Relaxed structures: P-4m2 AlInP2(100) [zincblende (110)] on Fm-3m Na2Se(111)

4 cells of AlInP2(100) on 5 of Na2Se(111), with [010] along [1-21]; the film is strained by +4.7% and +3.1% in the plane and −2.3% along its normal. The learned potential PET-MAD placed the film on the substrate, for up to three pairs of terminations. DFT then relaxed up to 6 Å on each side of the interface, with the rest of the substrate held and the rest of the film rigid, and the same atoms of each slab alone.

The interface (20 Al, 20 In, 50 Na, 40 P and 25 Se atoms), relaxed in r2SCAN+rVV10:
155
Lattice="0 8.2494 0 -11.9069 -4.1247 0 0 0 51.2" pbc="T T F"
Na -9.521 -2.748 6.888
Na -11.903 1.377 6.888
Na -7.14 1.377 6.888
Na -2.377 1.377 6.888
Na -4.758 5.501 6.888
Se -11.9 -1.374 7.759
Se -7.138 -1.374 7.759
Se -9.519 2.751 7.759
Se -4.756 2.751 7.759
Se -2.375 6.876 7.759
Na -11.897 -4.118 8.781
Na -9.516 0.006 8.781
Na -4.753 0.006 8.781
Na -7.134 4.131 8.781
Na -2.372 4.131 8.781
Na -7.149 -1.378 10.708
Na -9.531 2.747 10.708
Na -4.768 2.747 10.708
Na -0.005 2.747 10.708
Na -2.387 6.872 10.708
Se -9.525 0 11.683
Se -4.763 0 11.683
Se 0 0 11.683
Se -7.144 4.125 11.683
Se -2.381 4.125 11.683
Na -9.525 -2.75 12.655
Na -7.144 1.375 12.655
Na -2.381 1.375 12.655
Na -4.763 5.5 12.655
Na 0 5.5 12.655
Na -9.525 0 14.599
Na -4.763 0 14.599
Na 0 0 14.599
Na -7.144 4.125 14.599
Na -2.381 4.125 14.599
Se -9.525 -2.75 15.572
Se -7.144 1.375 15.572
Se -2.381 1.375 15.572
Se -4.763 5.5 15.572
Se 0 5.5 15.572
Na -7.144 -1.375 16.544
Na -9.525 2.75 16.544
Na -4.763 2.75 16.544
Na 0 2.75 16.544
Na -2.381 6.875 16.544
Na -9.525 -2.75 18.488
Na -7.144 1.375 18.488
Na -2.381 1.375 18.488
Na -4.763 5.5 18.488
Na 0 5.5 18.488
Se -7.144 -1.375 19.46
Se -9.525 2.75 19.46
Se -4.763 2.75 19.46
Se 0 2.75 19.46
Se -2.381 6.875 19.46
Na -11.899 -4.115 20.376
Na -9.545 -0.01 20.385
Na -4.748 -0.002 20.434
Na -7.137 4.125 20.351
Na -2.398 4.126 20.435
Na -9.535 2.782 22.332
Na -4.75 2.701 22.406
Na -0.033 2.728 22.431
Na -2.368 6.948 22.385
Na -7.177 -1.366 22.516
Se -7.182 4.106 23.114
Se -11.819 4.144 23.177
Se -2.465 4.114 23.274
Se -4.619 0.029 23.673
Se -9.611 -0.01 23.844
Na -0.22 5.61 24.022
Na -4.843 5.429 24.083
Na -7.232 1.541 24.314
Na -9.413 -2.862 24.391
Na -2.084 1.473 24.526
P -6.192 6.061 26.532
In -10.481 -0.081 26.583
In -4.739 -0.117 26.587
P -0.115 2.005 26.557
P -6.09 2.001 26.697
P -0.17 6.019 26.666
In -10.847 3.988 27.065
In -4.795 4.064 27.1
P -2.816 -0.098 28.381
Al -7.422 -2.152 28.541
P -8.746 -0.106 28.474
Al -1.444 1.958 28.509
P -8.756 4.028 28.506
Al -7.44 1.95 28.588
P -2.775 4.019 28.561
Al -1.492 6.087 28.576
In -4.439 -0.095 30.426
In -10.425 -0.102 30.453
P -6.048 1.948 30.54
P -0.105 1.963 30.512
In -10.434 4.032 30.513
In -4.494 4.014 30.534
P -6.041 6.095 30.512
P -0.095 6.092 30.532
Al -7.454 -2.162 32.455
P -8.774 -0.102 32.455
P -2.821 -0.102 32.455
Al -7.454 1.963 32.455
Al -1.501 1.963 32.455
P -8.774 4.022 32.455
P -2.821 4.022 32.455
Al -1.501 6.088 32.455
In -10.437 -0.095 34.409
In -4.483 -0.095 34.409
P -6.057 1.971 34.408
P -0.104 1.971 34.408
In -10.437 4.03 34.409
In -4.483 4.03 34.409
P -6.057 6.096 34.408
P -0.104 6.096 34.408
Al -7.454 -2.162 36.362
P -8.774 -0.102 36.362
P -2.821 -0.102 36.362
Al -7.454 1.963 36.362
Al -1.501 1.963 36.362
P -8.774 4.022 36.362
P -2.821 4.022 36.362
Al -1.501 6.088 36.362
In -10.437 -0.095 38.316
In -4.483 -0.095 38.316
P -6.057 1.971 38.315
P -0.104 1.971 38.315
In -10.437 4.03 38.316
In -4.483 4.03 38.316
P -6.057 6.096 38.315
P -0.104 6.096 38.315
Al -7.469 -2.151 40.246
Al -7.469 1.974 40.246
Al -1.515 1.974 40.246
Al -1.515 6.099 40.246
P -8.8 -0.089 40.292
P -2.846 -0.089 40.292
P -8.8 4.036 40.292
P -2.846 4.036 40.292
P -6.032 1.974 42.188
P -0.079 1.974 42.188
P -6.032 6.098 42.188
P -0.079 6.098 42.188
In -10.434 -0.09 42.319
In -4.48 -0.09 42.319
In -10.434 4.035 42.319
In -4.48 4.035 42.319
Al -7.824 -2.15 43.715
Al -7.824 1.974 43.715
Al -1.871 1.974 43.715
Al -1.871 6.099 43.715
P -8.845 -0.09 44.338
P -2.892 -0.09 44.338
P -8.845 4.034 44.338
P -2.892 4.034 44.338

The strained slab of P-4m2 AlInP2(100) [zincblende (110)] alone (20 Al, 20 In and 40 P atoms), relaxed in r2SCAN+rVV10:
80
Lattice="0 8.2494 0 -11.9069 -4.1247 0 0 0 32" pbc="T T F"
P -6.191 1.961 7.072
P -0.237 1.961 7.073
P -6.191 6.085 7.072
P -0.237 6.085 7.073
In -10.837 -0.102 7.627
In -4.884 -0.102 7.627
In -10.838 4.023 7.628
In -4.884 4.023 7.627
Al -7.45 -2.164 9.075
P -8.774 -0.101 9.089
P -2.821 -0.101 9.089
Al -7.45 1.961 9.075
Al -1.497 1.961 9.075
P -8.774 4.023 9.089
P -2.821 4.023 9.089
Al -1.497 6.085 9.075
In -10.438 -0.101 11.097
In -4.485 -0.1 11.097
P -6.072 1.962 11.082
P -0.118 1.962 11.081
In -10.438 4.024 11.098
In -4.485 4.024 11.098
P -6.072 6.087 11.082
P -0.118 6.087 11.081
Al -7.449 -2.163 13.039
P -8.769 -0.104 13.039
P -2.815 -0.104 13.039
Al -7.449 1.961 13.039
Al -1.496 1.961 13.039
P -8.769 4.021 13.039
P -2.815 4.021 13.039
Al -1.496 6.086 13.039
In -10.431 -0.096 14.994
In -4.478 -0.096 14.994
P -6.052 1.969 14.993
P -0.099 1.969 14.993
In -10.431 4.029 14.994
In -4.478 4.029 14.994
P -6.052 6.094 14.993
P -0.099 6.094 14.993
Al -7.449 -2.163 16.947
P -8.769 -0.104 16.946
P -2.815 -0.104 16.946
Al -7.449 1.961 16.947
Al -1.496 1.961 16.947
P -8.769 4.021 16.946
P -2.815 4.021 16.946
Al -1.496 6.086 16.947
In -10.431 -0.096 18.901
In -4.478 -0.096 18.901
P -6.052 1.969 18.9
P -0.099 1.969 18.9
In -10.431 4.029 18.901
In -4.478 4.029 18.901
P -6.052 6.094 18.9
P -0.099 6.094 18.9
Al -7.463 -2.152 20.83
Al -7.463 1.972 20.83
Al -1.51 1.972 20.83
Al -1.51 6.097 20.83
P -8.794 -0.09 20.876
P -2.841 -0.09 20.876
P -8.794 4.035 20.876
P -2.841 4.035 20.876
P -6.027 1.972 22.773
P -0.074 1.972 22.773
P -6.027 6.097 22.773
P -0.074 6.097 22.773
In -10.428 -0.092 22.903
In -4.475 -0.092 22.903
In -10.428 4.033 22.903
In -4.475 4.033 22.903
Al -7.819 -2.152 24.299
Al -7.819 1.973 24.299
Al -1.866 1.973 24.299
Al -1.866 6.098 24.299
P -8.84 -0.092 24.922
P -2.887 -0.092 24.922
P -8.84 4.033 24.922
P -2.887 4.033 24.922

The interface (20 Al, 20 In, 50 Na, 40 P and 25 Se atoms), relaxed in r2SCAN+rVV10:
155
Lattice="0 8.2494 0 -11.9069 -4.1247 0 0 0 50.4" pbc="T T F"
Na -9.521 -2.748 6.505
Na -11.903 1.377 6.505
Na -7.14 1.377 6.505
Na -2.377 1.377 6.505
Na -4.758 5.501 6.505
Se -11.9 -1.374 7.376
Se -7.138 -1.374 7.376
Se -9.519 2.751 7.376
Se -4.756 2.751 7.376
Se -2.375 6.876 7.376
Na -11.897 -4.118 8.399
Na -9.516 0.006 8.399
Na -4.753 0.006 8.399
Na -7.134 4.131 8.399
Na -2.372 4.131 8.399
Na -7.149 -1.378 10.325
Na -9.531 2.747 10.325
Na -4.768 2.747 10.325
Na -0.005 2.747 10.325
Na -2.387 6.872 10.325
Se -9.525 0 11.3
Se -4.763 0 11.3
Se 0 0 11.3
Se -7.144 4.125 11.3
Se -2.381 4.125 11.3
Na -9.525 -2.75 12.272
Na -7.144 1.375 12.272
Na -2.381 1.375 12.272
Na -4.763 5.5 12.272
Na 0 5.5 12.272
Na -9.525 0 14.216
Na -4.763 0 14.216
Na 0 0 14.216
Na -7.144 4.125 14.216
Na -2.381 4.125 14.216
Se -9.525 -2.75 15.189
Se -7.144 1.375 15.189
Se -2.381 1.375 15.189
Se -4.763 5.5 15.189
Se 0 5.5 15.189
Na -7.144 -1.375 16.161
Na -9.525 2.75 16.161
Na -4.763 2.75 16.161
Na 0 2.75 16.161
Na -2.381 6.875 16.161
Na -9.525 -2.75 18.105
Na -7.144 1.375 18.105
Na -2.381 1.375 18.105
Na -4.763 5.5 18.105
Na 0 5.5 18.105
Se -7.144 -1.375 19.077
Se -9.525 2.75 19.077
Se -4.763 2.75 19.077
Se 0 2.75 19.077
Se -2.381 6.875 19.077
Na -2.383 4.111 19.881
Na -11.895 -4.107 20.001
Na -9.521 -0.005 19.972
Na -4.766 0.01 19.952
Na -7.16 4.121 20.055
Na -7.142 -1.299 22.02
Na -2.408 6.916 21.957
Na -9.506 2.653 22.118
Na -4.772 2.741 22.062
Na -0.013 2.807 22.418
Se -4.713 0.017 22.696
Se -0.065 0.003 22.748
Se -7.181 4.099 22.859
Se -9.271 0.023 23.57
Na -5.014 5.649 23.696
Na -9.54 -2.916 23.758
Se -2.451 4.126 23.795
Na -2.403 1.21 24.052
Na -0.176 5.815 24.136
Na -6.724 1.498 24.234
P -10.691 -2.133 26.149
P -4.589 2.009 26.117
Al -9.496 -0.037 26.158
Al -3.323 4.098 26.219
P -10.545 2.128 26.256
P -4.588 6.159 26.264
Al -3.65 -0.043 26.817
Al -9.586 4.16 26.834
P -7.852 -0.024 28.027
In -6.226 1.997 28.117
P -1.849 4.097 28.133
In -6.266 -2.052 28.162
In -0.298 2.062 28.191
In -0.288 6.139 28.185
P -1.819 -0.024 28.271
P -7.746 4.098 28.261
P -10.527 -2.083 30.141
Al -9.186 -0.022 30.09
P -4.601 2.039 30.126
Al -3.257 4.107 30.117
P -4.602 6.168 30.142
Al -3.281 -0.025 30.193
P -10.537 2.026 30.153
Al -9.217 4.091 30.186
In -6.237 -2.09 32.103
P -7.811 -0.024 32.102
P -1.857 -0.024 32.102
In -6.237 2.035 32.103
In -0.283 2.035 32.103
P -7.811 4.101 32.102
P -1.857 4.101 32.102
In -0.283 6.16 32.103
P -10.528 -2.097 34.055
Al -9.208 -0.032 34.056
Al -3.255 -0.032 34.056
P -10.528 2.028 34.055
P -4.574 2.028 34.055
Al -9.208 4.093 34.056
Al -3.255 4.093 34.056
P -4.574 6.152 34.055
In -6.237 -2.09 36.01
P -7.811 -0.024 36.009
P -1.857 -0.024 36.009
In -6.237 2.035 36.01
In -0.283 2.035 36.01
P -7.811 4.101 36.009
P -1.857 4.101 36.009
In -0.283 6.16 36.01
P -10.528 -2.097 37.963
Al -9.208 -0.032 37.963
Al -3.255 -0.032 37.963
P -10.528 2.028 37.963
P -4.574 2.028 37.963
Al -9.208 4.093 37.963
Al -3.255 4.093 37.963
P -4.574 6.152 37.963
In -6.247 -2.092 39.888
P -7.839 -0.03 39.924
P -1.886 -0.03 39.924
In -6.247 2.032 39.888
In -0.294 2.032 39.888
P -7.839 4.095 39.924
P -1.886 4.095 39.924
In -0.294 6.157 39.888
P -10.546 -2.095 41.908
Al -9.233 -0.032 41.921
Al -3.279 -0.032 41.921
P -10.546 2.03 41.908
P -4.593 2.03 41.908
Al -9.233 4.093 41.921
Al -3.279 4.093 41.921
P -4.593 6.155 41.908
In -6.661 -2.095 43.361
In -6.661 2.03 43.361
In -0.708 2.03 43.361
In -0.708 6.155 43.361
P -7.962 -0.033 43.923
P -2.008 -0.033 43.923
P -7.962 4.091 43.923
P -2.008 4.091 43.923

The strained slab of P-4m2 AlInP2(100) [zincblende (110)] alone (20 Al, 20 In and 40 P atoms), relaxed in r2SCAN+rVV10:
80
Lattice="0 8.2494 0 -11.9069 -4.1247 0 0 0 32" pbc="T T F"
P -10.609 -2.087 7.053
P -10.609 2.038 7.053
P -4.655 2.038 7.053
P -4.656 6.163 7.052
Al -9.596 -0.024 7.699
Al -3.643 -0.024 7.699
Al -9.596 4.101 7.699
Al -3.643 4.101 7.699
In -6.237 -2.087 9.082
In -6.237 2.038 9.082
In -0.283 2.038 9.082
In -0.284 6.162 9.082
P -7.792 -0.025 9.216
P -1.839 -0.025 9.216
P -7.792 4.1 9.215
P -1.839 4.1 9.215
P -10.566 -2.088 11.119
P -10.566 2.037 11.119
P -4.612 2.037 11.119
P -4.613 6.162 11.119
Al -9.226 -0.025 11.168
Al -3.273 -0.025 11.168
Al -9.226 4.099 11.168
Al -3.273 4.099 11.168
In -6.244 -2.091 13.102
P -7.818 -0.026 13.102
P -1.865 -0.026 13.102
In -6.244 2.033 13.102
In -0.29 2.034 13.102
P -7.818 4.099 13.102
P -1.865 4.099 13.102
In -0.29 6.158 13.102
P -10.535 -2.099 15.055
Al -9.215 -0.034 15.056
Al -3.262 -0.034 15.056
P -10.535 2.026 15.055
P -4.581 2.026 15.055
Al -9.215 4.091 15.056
Al -3.262 4.091 15.056
P -4.581 6.151 15.055
In -6.244 -2.091 17.01
P -7.818 -0.026 17.009
P -1.865 -0.026 17.009
In -6.244 2.033 17.01
In -0.29 2.034 17.01
P -7.818 4.099 17.009
P -1.865 4.099 17.009
In -0.29 6.158 17.01
P -10.535 -2.099 18.962
Al -9.215 -0.034 18.963
Al -3.262 -0.034 18.963
P -10.535 2.026 18.962
P -4.581 2.026 18.962
Al -9.215 4.091 18.963
Al -3.262 4.091 18.963
P -4.581 6.151 18.962
In -6.254 -2.094 20.887
P -7.846 -0.032 20.924
P -1.893 -0.032 20.924
In -6.254 2.03 20.887
In -0.301 2.031 20.887
P -7.846 4.093 20.924
P -1.893 4.093 20.924
In -0.301 6.155 20.887
P -10.553 -2.096 22.908
Al -9.24 -0.034 22.921
Al -3.286 -0.034 22.921
P -10.553 2.029 22.908
P -4.6 2.029 22.908
Al -9.24 4.091 22.921
Al -3.286 4.091 22.921
P -4.6 6.153 22.908
In -6.669 -2.096 24.361
In -6.669 2.028 24.361
In -0.715 2.028 24.361
In -0.715 6.153 24.361
P -7.969 -0.035 24.923
P -2.015 -0.035 24.923
P -7.969 4.09 24.923
P -2.015 4.09 24.923
